Relaxed crystal structures

Ni(UO2)2(PO4)2·12H2O (P-1), relaxed in r2SCAN+rVV10:
{"group": "P-1", "cell": {"a": 6.909, "b": 6.912, "c": 10.942, "alpha": 81.77, "beta": 82.83, "gamma": 88.72}, "sites": [["Ni", "1a", 0, 0, 0], ["U", "2i", 0.2688, 0.7685, 0.4262], ["H", "2i", 0.081, 0.5325, 0.8058], ["H", "2i", 0.1046, 0.0641, 0.7443], ["H", "2i", 0.1033, 0.4311, 0.267], ["H", "2i", 0.1351, 0.652, 0.0894], ["H", "2i", 0.1466, 0.2742, 0.0955], ["H", "2i", 0.2587, 0.9303, 0.8145], ["H", "2i", 0.2683, 0.8192, 0.099], ["H", "2i", 0.256, 0.2716, 0.9602], ["H", "2i", 0.3462, 0.3762, 0.7519], ["H", "2i", 0.3845, 0.5562, 0.8195], ["H", "2i", 0.447, 0.1765, 0.274], ["H", "2i", 0.4385, 0.1872, 0.1322], ["P", "2i", 0.246, 0.2557, 0.5024], ["O", "2i", 0.0579, 0.1881, 0.5872], ["O", "2i", 0.0613, 0.4422, 0.1844], ["O", "2i", 0.1473, 0.0197, 0.8251], ["O", "2i", 0.1888, 0.775, 0.041], ["O", "2i", 0.2108, 0.1859, 0.0386], ["O", "2i", 0.2326, 0.73, 0.5921], ["O", "2i", 0.2108, 0.4446, 0.4149], ["O", "2i", 0.3151, 0.0968, 0.4211], ["O", "2i", 0.3094, 0.8142, 0.2595], ["O", "2i", 0.3064, 0.4363, 0.8262], ["O", "2i", 0.4026, 0.2897, 0.5852], ["O", "2i", 0.4772, 0.7858, 0.8074]]}

(H3O)UO2(PO4)·3H2O (P21), relaxed in r2SCAN+rVV10:
{"group": "P2_1", "cell": {"a": 7.032, "b": 7.009, "c": 8.471, "beta": 92.72}, "sites": [["U", "2a", 0.2469, 0.25, 0.1075], ["P", "2a", 0.7461, 0.2444, 0.0011], ["O", "2a", 0.2582, 0.2444, 0.3184], ["O", "2a", 0.2267, 0.2632, 0.8974], ["O", "2a", 0.7476, 0.0788, 0.8801], ["O", "2a", 0.7455, 0.4257, 0.8995], ["O", "2a", 0.9218, 0.2333, 0.116], ["O", "2a", 0.5718, 0.2359, 0.1026], ["O", "2a", 0.9448, 0.1763, 0.6324], ["O", "2a", 0.1298, 0.5022, 0.6189], ["O", "2a", 0.4625, 0.3385, 0.6298], ["O", "2a", 0.3466, 0.9819, 0.6152], ["H", "2a", 0.8597, 0.1522, 0.7207], ["H", "2a", 0.0018, 0.3075, 0.6289], ["H", "2a", 0.9078, 0.11, 0.5249], ["H", "2a", 0.1164, 0.5833, 0.7122], ["H", "2a", 0.2627, 0.4463, 0.6281], ["H", "2a", 0.539, 0.3616, 0.7261], ["H", "2a", 0.4229, 0.2008, 0.6316], ["H", "2a", 0.3637, 0.9029, 0.7084], ["H", "2a", 0.4172, 0.9185, 0.5328]]}

UO2(O2)·4H2O (C2/c), relaxed in r2SCAN+rVV10:
{"group": "C2/c", "cell": {"a": 13.683, "b": 6.575, "c": 8.521, "beta": 123.86}, "sites": [["U", "4a", 0, 0, 0], ["O", "8f", -0.0167, 0.2564, 0.914], ["O", "8f", 0.0634, 0.1187, 0.3063], ["O", "8f", 0.2084, 0.0621, 0.174], ["O", "8f", 0.1589, 0.5116, 0.955], ["H", "8f", 0.2592, 1.0433, 0.3129], ["H", "8f", 0.2594, 0.0452, 0.1261], ["H", "8f", 0.1187, 0.6404, 0.8945], ["H", "8f", 0.097, 0.4161, 0.9305]]}

UO2(O2)·4H2O (C2/c), relaxed in r2SCAN:
{"group": "C2/c", "cell": {"a": 13.838, "b": 6.739, "c": 8.524, "beta": 123.2}, "sites": [["U", "4a", 0, 0, 0], ["O", "8f", -0.0107, 0.2505, 0.9188], ["O", "8f", 0.0622, 0.1183, 0.3052], ["O", "8f", 0.2074, 0.0429, 0.1751], ["O", "8f", 0.1569, 0.5155, 0.952], ["H", "8f", 0.2577, 0.0348, 0.3132], ["H", "8f", 0.2583, 0.0314, 0.1277], ["H", "8f", 0.1171, 0.6413, 0.8953], ["H", "8f", 0.0971, 0.4201, 0.9275]]}

(H3O)UO2(PO4) (P21), relaxed in r2SCAN+rVV10:
{"group": "P2_1", "cell": {"a": 6.669, "b": 7.082, "c": 6.669, "beta": 105.09}, "sites": [["U", "2a", 0.0187, 0.25, 0.148], ["P", "2a", 0.9201, 0.2548, 0.6578], ["O", "2a", 0.9577, 0.0814, 0.8047], ["O", "2a", 0.9973, 0.4186, 0.8139], ["O", "2a", 0.0609, 0.2422, 0.5081], ["O", "2a", 0.6936, 0.2744, 0.5426], ["O", "2a", 0.2917, 0.2323, 0.2037], ["O", "2a", 0.7471, 0.2692, 0.0972], ["O", "2a", 0.4278, 0.0843, 0.6573], ["H", "2a", 0.3976, 0.9555, 0.5892], ["H", "2a", 0.5404, 0.158, 0.606], ["H", "2a", 0.2949, 0.1565, 0.6129]]}

(H3O)UO2(PO4) (Pc), relaxed in r2SCAN+rVV10:
{"group": "Pc", "cell": {"a": 6.538, "b": 6.648, "c": 7.092, "beta": 92.45}, "sites": [["U", "2a", 0, 0.1477, 0.25], ["P", "2a", 0.083, 0.6813, 0.251], ["O", "2a", 0.0154, 0.817, 0.0815], ["O", "2a", 0.0225, 0.8148, 0.4194], ["O", "2a", 0.9635, 0.4847, 0.2467], ["O", "2a", 0.3135, 0.6462, 0.2565], ["O", "2a", 0.2697, 0.1681, 0.2651], ["O", "2a", 0.727, 0.1308, 0.23], ["O", "2a", 0.5246, 0.4339, 0.0445], ["H", "2a", 0.4358, 0.5215, 0.129], ["H", "2a", 0.4337, 0.3884, 0.9275], ["H", "2a", 0.5745, 0.3156, 0.117]]}

UO2(O2)·2H2O (Pnma), relaxed in r2SCAN+rVV10:
{"group": "Pnma", "cell": {"a": 8.428, "b": 8.493, "c": 6.647}, "sites": [["U", "4c", 0.104, 0.25, 0.2484], ["O", "4c", 0.0302, 0.25, 0.5062], ["O", "4c", 0.1724, 0.25, 0.9955], ["O", "8d", 0.3535, 0.3346, 0.3734], ["O", "8d", 0.1083, 0.5339, 0.2353], ["H", "8d", 0.1258, 0.5883, 0.1058], ["H", "8d", 0.06, 0.6087, 0.3285]]}

(H3O)UO2(PO4) (P21/c), relaxed in r2SCAN+rVV10:
{"group": "P2_1/c", "cell": {"a": 6.548, "b": 13.328, "c": 7.086, "beta": 92.49}, "sites": [["U", "4e", 1.0057, 0.0741, 0.2505], ["P", "4e", 0.0891, 0.342, 0.2531], ["O", "4e", 0.02, 0.4086, 0.0821], ["O", "4e", 0.0207, 0.4077, 0.42], ["O", "4e", 0.976, 0.2423, 0.2473], ["O", "4e", 0.32, 0.327, 0.2625], ["O", "4e", 0.2758, 0.0781, 0.2628], ["O", "4e", 0.7325, 0.0728, 0.2318], ["O", "4e", 0.5291, 0.2216, 0.0483], ["H", "4e", 0.4408, 0.2655, 0.133], ["H", "4e", 0.4381, 0.1959, 0.9339], ["H", "4e", 0.585, 0.1641, 0.1222]]}

UO2(OH)2·2H2O (P21/c), relaxed in r2SCAN+rVV10:
{"group": "P2_1/c", "cell": {"a": 5.113, "b": 5.365, "c": 10.655, "beta": 78.58}, "sites": [["U", "2a", 0, 0, 0], ["O", "4e", 0.8114, 0.2706, 0.0635], ["O", "4e", 0.254, 0.0124, 0.1607], ["O", "4e", 0.6945, 0.7616, 0.1255], ["H", "4e", 0.4177, -0.0966, 0.1516], ["H", "4e", 0.2593, 0.1304, 0.2314], ["H", "4e", 0.7018, 0.5896, 0.0949]]}

(H3O)UO2(PO4) (P21/c), relaxed in r2SCAN+rVV10:
{"group": "P2_1/c", "cell": {"a": 6.672, "b": 7.09, "c": 13.336, "beta": 104.89}, "sites": [["U", "4e", 0.019, 0.249, 0.0738], ["P", "4e", 0.9208, 0.2508, 0.3287], ["O", "4e", 0.9701, 0.08, 0.4036], ["O", "4e", 0.9858, 0.4181, 0.4054], ["O", "4e", 0.0625, 0.2446, 0.254], ["O", "4e", 0.6942, 0.2605, 0.2707], ["O", "4e", 0.2923, 0.2444, 0.1014], ["O", "4e", 0.7471, 0.2539, 0.0487], ["O", "4e", 0.4247, 0.0764, 0.327], ["H", "4e", 0.3963, 0.9467, 0.2949], ["H", "4e", 0.5405, 0.148, 0.3022], ["H", "4e", 0.2931, 0.1499, 0.3041]]}

(H3O)UO2(PO4) (P21), relaxed in r2SCAN+rVV10:
{"group": "P2_1", "cell": {"a": 7.021, "b": 7.003, "c": 6.267, "beta": 103.46}, "sites": [["U", "2a", 0.2819, 0.25, 0.1491], ["P", "2a", 0.7531, 0.245, -0.0069], ["O", "2a", 0.3426, 0.243, 0.4403], ["O", "2a", 0.2027, 0.2666, 0.8531], ["O", "2a", 0.7394, 0.0784, 0.8289], ["O", "2a", 0.7408, 0.4307, 0.8643], ["O", "2a", 0.9529, 0.2354, 0.1651], ["O", "2a", 0.596, 0.2298, 0.1248], ["O", "2a", 0.9548, 0.1121, 0.5371], ["H", "2a", 0.938, 0.1696, 0.3801], ["H", "2a", 0.8389, 0.117, 0.6024], ["H", "2a", 0.0647, 0.1772, 0.6455]]}
